Relaxed structures: P63/mmc Nb2AlC(0001) on Cmcm TiSi2(010)

15 cells of Nb2AlC(0001) on 10 of TiSi2(010), with [25-70] along [301]; the film is strained by +2.1% and −1.2% in the plane and −0.2% along its normal. The learned potential PET-MAD placed the film on the substrate, for up to three pairs of terminations. DFT then relaxed up to 6 Å on each side of the interface, with the rest of the substrate held and the rest of the film rigid, and the same atoms of each slab alone.

The interface (30 Al, 30 C, 60 Nb, 80 Si and 40 Ti atoms), relaxed in r2SCAN+rVV10:
240
Lattice="-10.5672 3.5634 0 -3.5224 -10.6902 0 0 0 40.32" pbc="T T F"
Si -5.283 -9.802 7.371
Si -12.328 -6.238 7.371
Si -8.805 -6.238 7.371
Si -5.283 -6.238 7.371
Si -12.328 -2.675 7.371
Si -8.805 -2.675 7.371
Si -5.283 -2.675 7.371
Si -1.76 -2.675 7.371
Si -8.805 0.889 7.371
Si -5.283 0.889 7.371
Ti -10.567 -8.019 7.961
Ti -7.045 -8.019 7.961
Ti -3.522 -8.019 7.961
Ti -10.567 -4.456 7.961
Ti -7.045 -4.455 7.961
Ti -3.522 -4.456 7.961
Ti -10.567 -0.892 7.961
Ti -7.045 -0.892 7.961
Ti -3.522 -0.892 7.961
Ti -10.567 2.671 7.961
Si -3.52 -9.797 9.914
Si -8.805 -8.016 9.935
Si -5.282 -8.015 9.935
Si -10.565 -6.234 9.914
Si -7.043 -6.234 9.914
Si -3.52 -6.234 9.914
Si -12.327 -4.452 9.935
Si -8.805 -4.452 9.935
Si -5.282 -4.452 9.935
Si -1.76 -4.452 9.935
Si -10.565 -2.67 9.914
Si -7.043 -2.67 9.914
Si -3.52 -2.67 9.914
Si -8.805 -0.889 9.935
Si -5.282 -0.889 9.935
Si -1.76 -0.889 9.935
Si -10.565 0.893 9.914
Si -7.043 0.893 9.914
Si -3.52 0.893 9.914
Si -8.805 2.675 9.935
Ti -5.284 -9.799 11.931
Ti -12.328 -6.236 11.931
Ti -8.806 -6.236 11.931
Ti -5.284 -6.236 11.931
Ti -12.328 -2.672 11.931
Ti -8.806 -2.672 11.931
Ti -5.284 -2.672 11.931
Ti -1.761 -2.672 11.931
Ti -8.806 0.891 11.931
Ti -5.284 0.891 11.931
Si -10.567 -8.018 12.503
Si -7.045 -8.018 12.503
Si -3.522 -8.018 12.503
Si -10.567 -4.454 12.503
Si -7.045 -4.454 12.503
Si -3.522 -4.454 12.503
Si -10.567 -0.891 12.503
Si -7.045 -0.891 12.503
Si -3.522 -0.891 12.503
Si -10.567 2.673 12.503
Si -3.522 -9.799 14.079
Si -10.567 -6.236 14.079
Si -7.045 -6.236 14.079
Si -3.522 -6.236 14.079
Si -10.567 -2.673 14.079
Si -7.045 -2.673 14.079
Si -3.522 -2.673 14.079
Si -10.567 0.891 14.079
Si -7.045 0.891 14.079
Si -3.522 0.891 14.079
Ti -8.808 -8.013 14.667
Ti -5.284 -8.01 14.656
Ti -12.325 -4.464 14.67
Ti -8.799 -4.461 14.672
Ti -1.764 -4.473 14.679
Ti -5.281 -4.434 14.677
Ti -8.812 -0.887 14.672
Ti -5.285 -0.879 14.67
Ti -1.764 -0.899 14.656
Ti -8.804 2.669 14.662
Si -5.283 -9.8 16.589
Si -7.041 -7.99 16.648
Si -3.522 -8.021 16.648
Si -5.267 -6.204 16.637
Si -1.772 -2.703 16.637
Si -10.568 2.642 16.642
Si -10.571 -8.017 16.672
Si -12.341 -6.262 16.671
Si -8.78 -6.226 16.692
Si -10.56 -4.503 16.673
Si -3.521 -4.45 16.713
Si -7.036 -4.407 16.691
Si -12.338 -2.708 16.691
Si -8.808 -2.678 16.666
Si -5.274 -2.635 16.688
Si -10.573 -0.945 16.696
Si -3.523 -0.884 16.653
Si -7.052 -0.844 16.666
Si -8.835 0.879 16.683
Si -5.275 0.919 16.677
Ti -3.575 -9.833 18.584
Ti -6.917 -6.164 18.642
Ti -10.561 -2.858 18.636
Ti -7.056 -2.495 18.616
Ti -10.665 0.8 18.639
Ti -3.449 0.922 18.608
Si -5.254 -7.998 18.695
Ti -10.581 -6.307 18.667
Ti -3.562 -6.245 18.655
Ti -3.463 -2.644 18.665
Si -1.75 -0.917 18.697
Ti -7.067 0.967 18.665
Si -1.679 -4.729 19.307
Si -5.371 -4.143 19.327
Si -8.867 -0.833 19.339
Si -8.73 -8.008 19.383
Si -12.377 -4.602 19.364
Si -8.73 -4.574 19.36
Si -5.29 -0.711 19.363
Si -8.92 2.666 19.37
Nb -5.136 -8.267 21.238
Nb -1.859 -0.649 21.237
Nb -10.554 -8.015 21.34
Nb -13.036 -6.331 21.34
Nb -7.461 -3.586 21.349
Nb -4.733 -2.189 21.348
Nb -4.522 0.973 21.313
Nb -2.271 -6.727 21.399
Nb -7.826 -6.581 21.351
Nb -4.915 -5.276 21.446
Nb -10.369 -4.853 21.358
Nb -10.117 -1.768 21.371
Nb -7.222 -0.491 21.365
Nb -9.73 1.22 21.367
Nb -2.1 -3.652 21.469
C -4.343 -9.85 22.507
C -6.95 -8.197 22.512
C -3.651 -0.62 22.526
C -4.105 -6.819 22.62
C -9.555 -6.506 22.595
C -6.716 -5.132 22.623
C -3.916 -3.732 22.634
C -9.288 -3.403 22.586
C -1.017 -2.19 22.579
C -6.469 -2.052 22.623
C -6.247 1.059 22.594
C -8.803 2.743 22.644
C -12.114 -4.826 22.655
C -11.863 -1.716 22.678
C -9.033 -0.351 22.658
Nb -6.154 -9.79 23.767
Nb -3.357 -8.377 23.818
Nb -8.736 -8.132 23.828
Nb -5.939 -6.737 23.83
Nb -11.313 -6.444 23.846
Nb -8.519 -5.035 23.847
Nb -2.856 -2.161 23.831
Nb -8.265 -1.96 23.843
Nb -5.429 -0.535 23.832
Nb -10.625 2.835 23.806
Nb -3.106 -5.276 23.885
Nb -5.693 -3.629 23.87
Nb -11.081 -3.35 23.868
Nb -10.831 -0.245 23.874
Nb -8.013 1.148 23.852
Al -5.132 -8.303 26.076
Al -10.533 -8.065 26.076
Al -2.314 -6.877 26.076
Al -7.715 -6.64 26.076
Al -13.116 -6.402 26.076
Al -4.897 -5.214 26.076
Al -10.298 -4.977 26.076
Al -2.079 -3.789 26.076
Al -7.48 -3.551 26.076
Al -4.662 -2.126 26.076
Al -10.063 -1.888 26.076
Al -1.844 -0.701 26.076
Al -7.245 -0.463 26.076
Al -4.427 0.962 26.076
Al -9.828 1.2 26.076
Nb -6.152 -9.795 28.303
Nb -3.334 -8.37 28.303
Nb -8.735 -8.132 28.303
Nb -5.917 -6.707 28.303
Nb -11.318 -6.469 28.303
Nb -3.099 -5.281 28.303
Nb -8.5 -5.044 28.303
Nb -5.682 -3.618 28.303
Nb -11.083 -3.381 28.303
Nb -2.864 -2.193 28.303
Nb -8.265 -1.955 28.303
Nb -5.447 -0.53 28.303
Nb -10.848 -0.292 28.303
Nb -8.03 1.133 28.303
Nb -10.613 2.796 28.303
C -4.354 -9.869 29.55
C -6.937 -8.206 29.55
C -4.119 -6.781 29.55
C -9.52 -6.543 29.55
C -6.702 -5.118 29.55
C -12.103 -4.88 29.55
C -3.884 -3.693 29.55
C -9.285 -3.455 29.55
C -1.066 -2.267 29.55
C -6.467 -2.03 29.55
C -11.868 -1.792 29.55
C -3.649 -0.604 29.55
C -9.05 -0.367 29.55
C -6.232 1.059 29.55
C -8.816 2.721 29.55
Nb -5.139 -8.281 30.781
Nb -10.54 -8.043 30.781
Nb -2.321 -6.856 30.781
Nb -7.722 -6.618 30.781
Nb -13.123 -6.381 30.781
Nb -4.904 -5.193 30.781
Nb -10.305 -4.955 30.781
Nb -2.086 -3.767 30.781
Nb -7.487 -3.53 30.781
Nb -4.669 -2.104 30.781
Nb -10.07 -1.867 30.781
Nb -1.851 -0.679 30.781
Nb -7.252 -0.441 30.781
Nb -4.435 0.984 30.781
Nb -9.836 1.222 30.781
Al -6.149 -9.769 32.993
Al -3.331 -8.344 32.993
Al -8.732 -8.106 32.993
Al -5.914 -6.681 32.993
Al -11.315 -6.443 32.993
Al -3.096 -5.256 32.993
Al -8.497 -5.018 32.993
Al -5.679 -3.593 32.993
Al -11.08 -3.355 32.993
Al -2.861 -2.167 32.993
Al -8.262 -1.93 32.993
Al -5.444 -0.504 32.993
Al -10.845 -0.267 32.993
Al -8.028 1.159 32.993
Al -10.611 2.821 32.993

The strained slab of P63/mmc Nb2AlC(0001) alone (30 Al, 30 C and 60 Nb atoms), relaxed in r2SCAN+rVV10:
120
Lattice="-10.5672 3.5634 0 -3.5224 -10.6902 0 0 0 25.6" pbc="T T F"
Nb -5.154 -8.241 6.988
Nb -10.555 -8.003 6.987
Nb -2.336 -6.815 6.987
Nb -7.737 -6.578 6.987
Nb -13.138 -6.34 6.987
Nb -4.92 -5.152 6.987
Nb -10.32 -4.915 6.988
Nb -2.101 -3.727 6.987
Nb -7.503 -3.49 6.987
Nb -4.684 -2.064 6.988
Nb -10.085 -1.827 6.987
Nb -1.867 -0.639 6.987
Nb -7.268 -0.401 6.988
Nb -4.45 1.024 6.987
Nb -9.851 1.262 6.987
C -4.366 -9.84 8.155
C -6.949 -8.177 8.156
C -4.132 -6.751 8.155
C -9.532 -6.514 8.155
C -6.714 -5.088 8.156
C -12.115 -4.851 8.156
C -3.896 -3.663 8.155
C -9.298 -3.425 8.156
C -1.079 -2.238 8.156
C -6.48 -2 8.155
C -11.88 -1.763 8.156
C -3.662 -0.575 8.156
C -9.063 -0.337 8.155
C -6.245 1.088 8.156
C -8.828 2.751 8.156
Nb -6.162 -9.773 9.417
Nb -3.344 -8.347 9.417
Nb -8.745 -8.11 9.417
Nb -5.927 -6.684 9.417
Nb -11.328 -6.447 9.417
Nb -3.109 -5.259 9.416
Nb -8.51 -5.021 9.417
Nb -5.692 -3.596 9.417
Nb -11.093 -3.359 9.417
Nb -2.874 -2.171 9.417
Nb -8.275 -1.933 9.416
Nb -5.457 -0.508 9.417
Nb -10.858 -0.27 9.417
Nb -8.04 1.155 9.417
Nb -10.623 2.818 9.417
Al -5.143 -8.285 11.663
Al -10.544 -8.047 11.663
Al -2.325 -6.86 11.663
Al -7.726 -6.622 11.663
Al -13.127 -6.385 11.663
Al -4.908 -5.197 11.663
Al -10.309 -4.959 11.663
Al -2.09 -3.772 11.663
Al -7.491 -3.534 11.663
Al -4.673 -2.109 11.663
Al -10.074 -1.871 11.663
Al -1.855 -0.683 11.663
Al -7.256 -0.446 11.663
Al -4.438 0.98 11.663
Al -9.839 1.217 11.663
Nb -6.163 -9.777 13.89
Nb -3.345 -8.352 13.89
Nb -8.746 -8.115 13.89
Nb -5.928 -6.689 13.89
Nb -11.329 -6.452 13.89
Nb -3.11 -5.264 13.89
Nb -8.511 -5.026 13.89
Nb -5.693 -3.601 13.89
Nb -11.094 -3.363 13.89
Nb -2.875 -2.175 13.89
Nb -8.276 -1.938 13.89
Nb -5.458 -0.513 13.89
Nb -10.859 -0.275 13.89
Nb -8.041 1.15 13.89
Nb -10.624 2.813 13.89
C -4.365 -9.852 15.137
C -6.948 -8.189 15.137
C -4.13 -6.763 15.137
C -9.531 -6.526 15.137
C -6.713 -5.101 15.137
C -12.114 -4.863 15.137
C -3.895 -3.675 15.137
C -9.296 -3.438 15.137
C -1.077 -2.25 15.137
C -6.478 -2.012 15.137
C -11.879 -1.775 15.137
C -3.66 -0.587 15.137
C -9.061 -0.349 15.137
C -6.243 1.076 15.137
C -8.827 2.739 15.137
Nb -5.15 -8.264 16.369
Nb -10.551 -8.026 16.369
Nb -2.332 -6.838 16.369
Nb -7.733 -6.601 16.369
Nb -13.134 -6.363 16.369
Nb -4.915 -5.175 16.369
Nb -10.316 -4.938 16.369
Nb -2.097 -3.75 16.369
Nb -7.498 -3.512 16.369
Nb -4.681 -2.087 16.369
Nb -10.082 -1.849 16.369
Nb -1.863 -0.662 16.369
Nb -7.264 -0.424 16.369
Nb -4.446 1.001 16.369
Nb -9.847 1.239 16.369
Al -6.16 -9.752 18.58
Al -3.342 -8.326 18.58
Al -8.743 -8.089 18.58
Al -5.925 -6.664 18.58
Al -11.326 -6.426 18.58
Al -3.107 -5.238 18.58
Al -8.508 -5.001 18.58
Al -5.69 -3.575 18.58
Al -11.091 -3.338 18.58
Al -2.873 -2.15 18.58
Al -8.274 -1.912 18.58
Al -5.456 -0.487 18.58
Al -10.857 -0.249 18.58
Al -8.039 1.176 18.58
Al -10.622 2.839 18.58

The interface (30 Al, 30 C, 60 Nb, 80 Si and 40 Ti atoms), relaxed in r2SCAN+rVV10:
240
Lattice="-10.5672 3.5634 0 -3.5224 -10.6902 0 0 0 38.4" pbc="T T F"
Si -3.527 -9.798 6.569
Si -8.808 -8.011 6.585
Si -5.285 -8.011 6.585
Si -10.572 -6.234 6.569
Si -7.049 -6.234 6.569
Si -3.527 -6.234 6.569
Si -12.33 -4.448 6.585
Si -8.808 -4.448 6.585
Si -5.285 -4.448 6.585
Si -1.763 -4.448 6.585
Si -10.572 -2.671 6.569
Si -7.049 -2.671 6.569
Si -3.527 -2.671 6.569
Si -8.808 -0.885 6.585
Si -5.285 -0.885 6.585
Si -1.763 -0.885 6.585
Si -10.572 0.892 6.569
Si -7.049 0.892 6.569
Si -3.527 0.892 6.569
Si -8.808 2.679 6.585
Ti -5.286 -9.798 8.599
Ti -12.331 -6.235 8.599
Ti -8.809 -6.235 8.599
Ti -5.286 -6.235 8.599
Ti -12.331 -2.671 8.599
Ti -8.809 -2.672 8.599
Ti -5.286 -2.672 8.599
Ti -1.764 -2.672 8.599
Ti -8.809 0.892 8.599
Ti -5.286 0.892 8.599
Si -10.57 -8.016 9.086
Si -7.048 -8.016 9.086
Si -3.525 -8.016 9.086
Si -10.57 -4.452 9.086
Si -7.048 -4.452 9.086
Si -3.525 -4.452 9.086
Si -10.57 -0.889 9.086
Si -7.048 -0.889 9.086
Si -3.525 -0.889 9.086
Si -10.57 2.674 9.086
Si -3.523 -9.8 10.703
Si -10.568 -6.236 10.703
Si -7.045 -6.236 10.703
Si -3.523 -6.236 10.703
Si -10.568 -2.673 10.703
Si -7.045 -2.673 10.703
Si -3.523 -2.673 10.703
Si -10.568 0.89 10.703
Si -7.045 0.89 10.703
Si -3.523 0.89 10.703
Ti -8.806 -8.018 11.323
Ti -5.284 -8.018 11.323
Ti -12.328 -4.454 11.323
Ti -8.806 -4.454 11.323
Ti -5.284 -4.454 11.323
Ti -1.761 -4.454 11.323
Ti -8.806 -0.891 11.323
Ti -5.284 -0.891 11.323
Ti -1.761 -0.891 11.323
Ti -8.806 2.673 11.323
Si -5.299 -9.787 13.313
Si -10.562 -8.027 13.325
Si -7.047 -8.014 13.346
Si -3.539 -8.007 13.316
Si -12.33 -6.237 13.29
Si -8.797 -6.244 13.323
Si -5.293 -6.231 13.326
Si -10.557 -4.462 13.314
Si -7.039 -4.46 13.347
Si -3.534 -4.446 13.329
Si -12.332 -2.671 13.296
Si -8.794 -2.685 13.31
Si -5.284 -2.671 13.335
Si -1.768 -2.661 13.298
Si -10.563 -0.895 13.308
Si -7.037 -0.902 13.339
Si -3.53 -0.88 13.341
Si -8.803 0.882 13.295
Si -5.283 0.886 13.331
Si -10.577 2.682 13.31
Ti -3.52 -9.769 15.255
Ti -10.577 -6.255 15.274
Ti -7.035 -6.238 15.307
Ti -3.53 -6.217 15.28
Ti -10.55 -2.691 15.27
Ti -7.063 -2.708 15.311
Ti -3.492 -2.635 15.291
Ti -10.572 0.901 15.257
Ti -7.064 0.854 15.298
Ti -3.546 0.918 15.3
Si -12.322 -4.444 15.809
Si -1.744 -4.418 15.826
Si -8.83 2.64 15.837
Si -8.829 -0.965 15.937
Si -1.744 -0.757 15.972
Si -8.85 -8.016 16.09
Si -5.273 -8.006 16.114
Si -8.823 -4.524 16.062
Si -5.252 -4.433 16.142
Si -5.285 -0.931 16.148
Si -12.341 -6.253 17.382
Si -12.286 -2.638 17.387
Si -1.707 -2.599 17.47
Si -8.857 0.848 17.487
Ti -10.709 -8.083 17.899
Ti -3.359 -7.981 17.886
Ti -10.69 -4.463 17.894
Ti -3.338 -4.412 17.909
Si -8.859 -2.764 17.855
Ti -7.129 -0.988 17.944
Ti -10.594 -0.87 17.866
Si -5.325 0.893 17.924
Ti -10.533 2.723 17.893
Ti -7.092 -7.921 17.959
Ti -7.052 -4.529 17.977
Ti -3.427 -0.802 17.961
Si -8.928 -6.241 18.133
Si -5.227 -2.717 18.104
Si -5.266 -9.61 18.209
Si -5.189 -6.232 18.19
Nb -12.434 -6.032 20.168
Nb -1.437 -3.375 20.187
Nb -12.224 -2.915 20.159
Nb -9.128 1.559 20.169
Nb -7.22 -9.397 20.33
Nb -4.547 -7.921 20.329
Nb -7.023 -6.245 20.348
Nb -9.544 -4.587 20.343
Nb -6.807 -3.103 20.349
Nb -9.368 -1.506 20.283
Nb -6.528 -0.008 20.345
Nb -9.773 -7.65 20.354
Nb -4.331 -4.824 20.363
Nb -4.046 -1.787 20.398
Nb -1.202 -0.334 20.357
C -3.654 -9.519 21.492
C -11.649 -7.6 21.473
C -3.439 -6.42 21.492
C -11.428 -4.511 21.454
C -11.204 -1.427 21.455
C -8.361 0.014 21.503
C -10.934 1.637 21.491
C -6.273 -7.858 21.614
C -8.817 -6.165 21.612
C -6.058 -4.735 21.624
C -3.207 -3.353 21.556
C -8.601 -3.064 21.568
C -5.798 -1.634 21.616
C -2.979 -0.274 21.617
C -5.508 1.44 21.584
Nb -2.642 -8.018 22.724
Nb -2.401 -4.94 22.747
Nb -10.438 -3.004 22.748
Nb -10.166 0.062 22.741
Nb -9.904 3.137 22.74
Nb -5.44 -9.455 22.818
Nb -8.043 -7.77 22.813
Nb -5.217 -6.351 22.819
Nb -10.668 -6.095 22.758
Nb -7.833 -4.66 22.809
Nb -5.001 -3.247 22.838
Nb -2.156 -1.872 22.793
Nb -7.599 -1.57 22.797
Nb -4.759 -0.155 22.835
Nb -7.364 1.502 22.774
Al -7.265 -9.379 25.018
Al -4.447 -7.953 25.018
Al -9.848 -7.716 25.018
Al -7.031 -6.29 25.018
Al -12.431 -6.053 25.018
Al -4.213 -4.865 25.018
Al -9.614 -4.627 25.018
Al -1.395 -3.44 25.018
Al -6.796 -3.202 25.018
Al -12.197 -2.964 25.018
Al -3.978 -1.777 25.018
Al -9.379 -1.539 25.018
Al -1.16 -0.351 25.018
Al -6.561 -0.114 25.018
Al -9.144 1.549 25.018
Nb -5.467 -9.446 27.246
Nb -2.649 -8.02 27.246
Nb -8.05 -7.783 27.246
Nb -5.232 -6.357 27.246
Nb -10.633 -6.12 27.246
Nb -2.414 -4.932 27.246
Nb -7.815 -4.694 27.246
Nb -4.997 -3.269 27.246
Nb -10.399 -3.032 27.246
Nb -2.18 -1.844 27.246
Nb -7.581 -1.606 27.246
Nb -4.763 -0.181 27.246
Nb -10.164 0.057 27.246
Nb -7.346 1.482 27.246
Nb -9.929 3.145 27.246
C -3.669 -9.52 28.492
C -6.253 -7.857 28.492
C -11.653 -7.62 28.492
C -3.435 -6.432 28.492
C -8.836 -6.194 28.492
C -6.018 -4.769 28.492
C -11.419 -4.531 28.492
C -3.2 -3.343 28.492
C -8.601 -3.106 28.492
C -5.783 -1.68 28.492
C -11.184 -1.443 28.492
C -2.965 -0.255 28.492
C -8.366 -0.018 28.492
C -5.548 1.408 28.492
C -10.949 1.645 28.492
Nb -7.273 -9.357 29.724
Nb -4.455 -7.932 29.724
Nb -9.856 -7.694 29.724
Nb -7.038 -6.269 29.724
Nb -12.439 -6.031 29.724
Nb -4.22 -4.843 29.724
Nb -9.621 -4.606 29.724
Nb -1.402 -3.418 29.724
Nb -6.803 -3.181 29.724
Nb -12.204 -2.943 29.724
Nb -3.985 -1.755 29.724
Nb -9.386 -1.518 29.724
Nb -1.167 -0.33 29.724
Nb -6.568 -0.092 29.724
Nb -9.151 1.571 29.724
Al -5.465 -9.42 31.935
Al -2.647 -7.995 31.935
Al -8.048 -7.757 31.935
Al -5.23 -6.332 31.935
Al -10.631 -6.094 31.935
Al -2.412 -4.906 31.935
Al -7.813 -4.669 31.935
Al -4.995 -3.244 31.935
Al -10.396 -3.006 31.935
Al -2.177 -1.818 31.935
Al -7.578 -1.581 31.935
Al -4.76 -0.155 31.935
Al -10.161 0.082 31.935
Al -7.343 1.508 31.935
Al -9.926 3.171 31.935
